Relaxed structures from a DFT study of an interstitial N2 molecule in amorphous InGaZnO4 of low density (4.75 g/cm³)

They can include metastable forms and reference structures, such as a clean host or a free molecule. Learned potentials proposed many of the starting structures, and made any amorphous part.

A periodic cell (Ga24In24N2O96Zn24), relaxed in r2SCAN:
170
Lattice="13.6523 0 0 0 13.6523 0 0 0 13.6523" pbc="T T T"
O 0.614 0.565 0.007
Zn 7.859 5.128 0.183
In 10.99 9.631 0.2
O 6.137 0.581 0.291
In 12.771 12.844 0.328
O 9.74 5.096 0.621
O 1.721 6.559 0.639
O 12.655 10.772 0.642
O 11.485 7.721 0.656
In 2.05 1.887 0.807
O 8.834 9.62 0.831
O 7.532 7.005 1.081
Zn 9.435 13.518 1.131
O 6.684 3.964 1.164
Ga 0.593 5.21 1.212
In 5.358 7.753 1.191
Ga 7.46 10.817 1.313
O 4.118 2.1 1.485
O 1.76 3.812 1.512
O 3.531 8.796 1.5
O 11.305 0.011 1.584
Zn 4.968 0.224 1.774
Ga 2.041 7.792 1.958
O 0.45 8.643 2.067
O 3.715 12.499 2.109
O 8.347 12.117 2.177
O 6.116 9.957 2.274
Ga 13.595 10.438 2.3
Ga 9.854 4.968 2.425
O 13.591 12.396 2.456
O 8.971 1.053 2.647
In 12.292 7.655 2.65
In 4.018 10.501 2.575
O 13.39 5.828 2.722
Zn 10.724 1.73 2.815
Zn 8.383 7.2 2.757
O 1.667 1.351 2.859
Ga 6.49 4.365 2.911
O 1.812 10.742 3.036
In 1.89 12.962 3.027
In 3.317 3.304 3.123
O 10.742 3.601 3.127
O 10.384 6.662 3.067
O 6.177 0.342 3.303
O 8.101 5.246 3.348
O 5.568 7.472 3.255
O 12.126 9.8 3.321
O 4.746 4.872 3.368
Zn 12.045 13.083 3.395
Ga 7.912 13.424 3.397
O 2.446 6.756 3.476
Zn 6.697 9.032 3.868
O 12.201 1.323 4.046
Ga 4.196 6.558 4.071
In 0.397 2.338 4.262
O 6.849 3.189 4.319
O 8.394 8.135 4.378
Ga 5.889 1.644 4.507
O 1.892 3.814 4.466
In 0.834 5.632 4.52
O 4.089 2.021 4.681
O 3.812 10.088 4.709
Ga 2.086 10.703 4.894
Zn 11.198 3.871 4.955
O 12.29 7.499 5.074
O 2.107 12.577 5.111
O 8.147 12.9 5.135
O 13.102 4.096 5.187
In 10.232 7.109 5.153
Zn 12.521 9.613 5.154
O 11.417 12.585 5.2
In 7.905 4.637 5.527
O 6.37 9.502 5.701
O 9.939 5.104 5.822
O 4.076 7.247 5.778
O 0.779 9.899 5.776
Ga 9.725 12.295 5.85
Ga 4.621 9.044 6.038
O 0.317 1.168 6.084
O 5.905 1.005 6.246
Zn 7.533 7.896 6.239
In 11.864 0.746 6.287
O 0.977 6.329 6.449
Ga 4.198 1.823 6.54
O 11.337 2.716 6.584
O 6.906 6.096 6.617
Ga 1.564 13.53 6.596
O 9.442 10.799 6.816
Zn 13.248 3.364 6.934
O 9.428 7.896 6.863
In 7.56 0.182 7.118
O 9.713 0.165 7.053
O 12.161 9.489 7.065
O 8.182 3.367 7.162
In 13.028 7.473 7.157
Zn 7.573 10.298 7.194
O 2.832 0.995 7.394
O 4.956 3.25 7.393
In 2.586 7.355 7.439
Zn 10.024 3.684 7.656
O 3.856 9.078 7.702
In 0.452 10.32 7.845
O 0.921 12.369 7.843
O 6.939 12.017 7.872
Ga 6.656 3.073 8.132
O 6.94 8.682 8.179
O 0.927 8.37 8.296
In 10.874 10.571 8.371
O 0.445 3.137 8.549
O 11.589 6.626 8.481
Ga 9.94 7.489 8.518
O 12.172 0.679 8.572
Zn 4.181 4.433 8.719
O 2.861 5.762 8.699
In 6.77 6.547 8.67
O 7.192 1.46 8.85
Zn 10.269 0.173 8.888
Zn 1.896 1.777 8.955
O 11.112 3.81 9.224
Zn 5.181 9.056 9.182
O 6.205 4.494 9.308
Zn 1.358 4.751 9.253
O 12.733 10.982 9.312
O 8.764 6.372 9.42
O 10.129 9.004 9.535
Zn 12.455 2.424 9.605
O 9.969 12.006 9.613
In 13.326 12.887 9.632
O 2.984 3.193 9.732
In 6.69 11.781 9.846
Ga 11.717 5.399 9.895
O 5.417 7.271 10.053
O 1.14 0.509 10.253
O 13.48 5.333 10.387
O 5.105 10.555 10.4
O 9.931 0.955 10.593
In 7.975 1.391 10.814
Ga 9.362 9.695 11.04
N 2.029 9.046 11.148
O 7.771 10.499 11.064
O 6.733 13.381 11.147
Zn 6.395 4.229 11.21
Ga 9.037 6.361 11.24
O 13.304 2.648 11.436
Ga 3.123 3.274 11.534
O 10.77 5.827 11.454
N 2.427 8.091 11.501
In 10.399 12.71 11.564
O 12.46 13.135 11.832
Ga 0.684 1.168 11.9
Ga 0.128 4.377 11.94
Zn 5.672 6.98 11.866
O 1.972 4.651 12.038
O 7.465 5.75 11.999
O 9.113 8.063 12.045
Zn 6.013 10.187 12.035
O 7.304 2.786 12.107
O 10.515 10.627 12.133
O 4.746 3.737 12.189
O 2.424 1.844 12.407
Ga 7.051 13.032 12.925
O 6.269 8.581 13.028
O 8.902 13.261 12.989
Zn 3.012 5.828 13.114
Zn 11.293 5.977 13.401
O 4.742 6.384 13.414
O 13.004 4.948 13.501
Ga 8.038 8.281 13.506
O 6.465 11.414 13.531
In 5.737 2.565 13.618

A periodic cell (Ga24In24N2O96Zn24), relaxed in HSE06:
170
Lattice="13.6523 0 0 0 13.6523 0 0 0 13.6523" pbc="T T T"
O 0.632 0.543 0.003
Zn 7.868 5.122 0.186
In 10.995 9.625 0.179
O 6.112 0.573 0.275
In 12.779 12.838 0.319
O 9.747 5.09 0.628
O 1.714 6.546 0.644
O 11.486 7.728 0.649
O 12.64 10.774 0.638
In 2.045 1.877 0.819
O 8.836 9.615 0.829
O 7.529 7.004 1.071
Zn 9.448 13.502 1.139
O 6.688 3.947 1.162
Ga 0.59 5.199 1.22
In 5.349 7.756 1.172
Ga 7.464 10.812 1.314
O 4.109 2.098 1.489
O 1.746 3.794 1.511
O 3.531 8.796 1.507
O 11.324 0.008 1.568
Zn 4.968 0.22 1.786
Ga 2.04 7.787 1.951
O 0.452 8.637 2.047
O 3.717 12.483 2.121
O 8.345 12.111 2.179
O 6.115 9.969 2.277
Ga 13.593 10.427 2.287
Ga 9.87 4.961 2.428
O 13.599 12.376 2.45
In 12.294 7.656 2.638
In 4.019 10.492 2.578
O 9 1.028 2.664
O 13.402 5.84 2.729
Zn 8.39 7.178 2.748
Zn 10.749 1.734 2.789
O 1.659 1.319 2.853
Ga 6.503 4.354 2.908
O 1.813 10.73 3.034
In 1.891 12.939 3.018
In 3.337 3.299 3.117
O 10.766 3.6 3.118
O 10.396 6.658 3.061
O 5.56 7.47 3.223
O 6.202 0.358 3.297
O 8.114 5.228 3.337
O 12.14 9.777 3.314
O 4.759 4.863 3.359
Zn 12.059 13.084 3.388
Ga 7.926 13.412 3.405
O 2.454 6.738 3.456
Zn 6.694 9.026 3.863
O 12.22 1.318 4.038
Ga 4.201 6.554 4.051
In 0.413 2.312 4.256
O 6.858 3.196 4.328
O 1.898 3.792 4.434
O 8.387 8.115 4.368
Ga 5.906 1.647 4.508
In 0.854 5.606 4.51
O 4.111 2.027 4.68
O 3.812 10.088 4.706
Zn 11.229 3.868 4.949
Ga 2.089 10.702 4.887
In 10.222 7.102 5.143
O 12.26 7.509 5.092
O 2.105 12.573 5.099
O 8.152 12.884 5.14
O 13.135 4.067 5.185
Zn 12.536 9.596 5.154
O 11.406 12.604 5.205
In 7.919 4.629 5.532
O 6.365 9.485 5.699
O 9.944 5.096 5.783
O 4.071 7.242 5.753
O 0.782 9.917 5.778
Ga 9.726 12.295 5.871
Ga 4.617 9.033 6.028
O 0.322 1.151 6.078
O 5.916 0.988 6.236
Zn 7.528 7.881 6.235
In 11.872 0.737 6.277
O 0.97 6.364 6.405
Ga 4.212 1.802 6.534
O 11.352 2.696 6.577
O 6.915 6.076 6.619
Ga 1.572 13.514 6.594
O 9.453 10.808 6.847
Zn 13.27 3.316 6.928
O 9.427 7.872 6.855
In 7.549 0.157 7.122
O 9.692 0.163 7.064
O 12.173 9.491 7.075
O 8.19 3.379 7.171
In 13.026 7.479 7.152
Zn 7.573 10.293 7.206
O 2.841 0.98 7.382
O 4.965 3.222 7.392
In 2.58 7.34 7.423
Zn 10.037 3.649 7.657
O 3.849 9.05 7.686
In 0.462 10.312 7.842
O 0.944 12.354 7.844
O 6.928 12.01 7.892
Ga 6.663 3.069 8.129
O 6.93 8.664 8.166
O 0.932 8.365 8.276
In 10.898 10.558 8.386
O 11.597 6.634 8.486
Ga 9.943 7.491 8.511
O 12.188 0.662 8.571
O 0.466 3.116 8.551
O 2.851 5.729 8.645
Zn 4.182 4.409 8.71
In 6.779 6.539 8.663
O 7.193 1.452 8.836
Zn 10.289 0.154 8.89
Zn 1.922 1.757 8.965
O 11.131 3.809 9.22
Zn 5.16 9.029 9.18
O 6.209 4.483 9.302
Zn 1.363 4.737 9.267
O 12.764 10.978 9.306
O 8.762 6.382 9.415
O 10.12 9.003 9.53
Zn 12.477 2.422 9.609
O 10.03 11.995 9.624
In 13.34 12.874 9.631
O 3.003 3.175 9.748
In 6.62 11.782 9.848
Ga 11.719 5.4 9.894
O 5.424 7.244 10.039
O 1.145 0.488 10.264
O 13.476 5.31 10.394
O 5.076 10.534 10.405
O 9.902 0.931 10.59
In 7.959 1.371 10.794
Ga 9.339 9.7 11.026
O 7.748 10.499 11.014
O 6.725 13.369 11.145
Zn 6.401 4.211 11.206
Ga 9.03 6.365 11.231
O 13.323 2.633 11.449
O 10.762 5.833 11.444
Ga 3.135 3.263 11.546
N 1.696 9.784 11.547
In 10.395 12.707 11.57
N 2.167 8.815 11.697
O 12.441 13.114 11.846
Ga 0.708 1.159 11.906
Ga 0.133 4.363 11.947
Zn 5.689 6.989 11.858
O 1.978 4.643 12.025
O 7.471 5.734 11.994
O 9.086 8.066 12.03
Zn 6.016 10.191 12.038
O 7.295 2.752 12.088
O 10.48 10.618 12.136
O 4.755 3.721 12.204
O 2.428 1.845 12.426
Ga 7.052 13.035 12.924
O 6.273 8.582 13.03
O 8.901 13.25 12.994
Zn 2.997 5.826 13.115
Zn 11.296 5.971 13.393
O 4.714 6.418 13.389
O 13.01 4.939 13.503
Ga 8.039 8.281 13.507
O 6.486 11.412 13.525
In 5.747 2.553 13.617
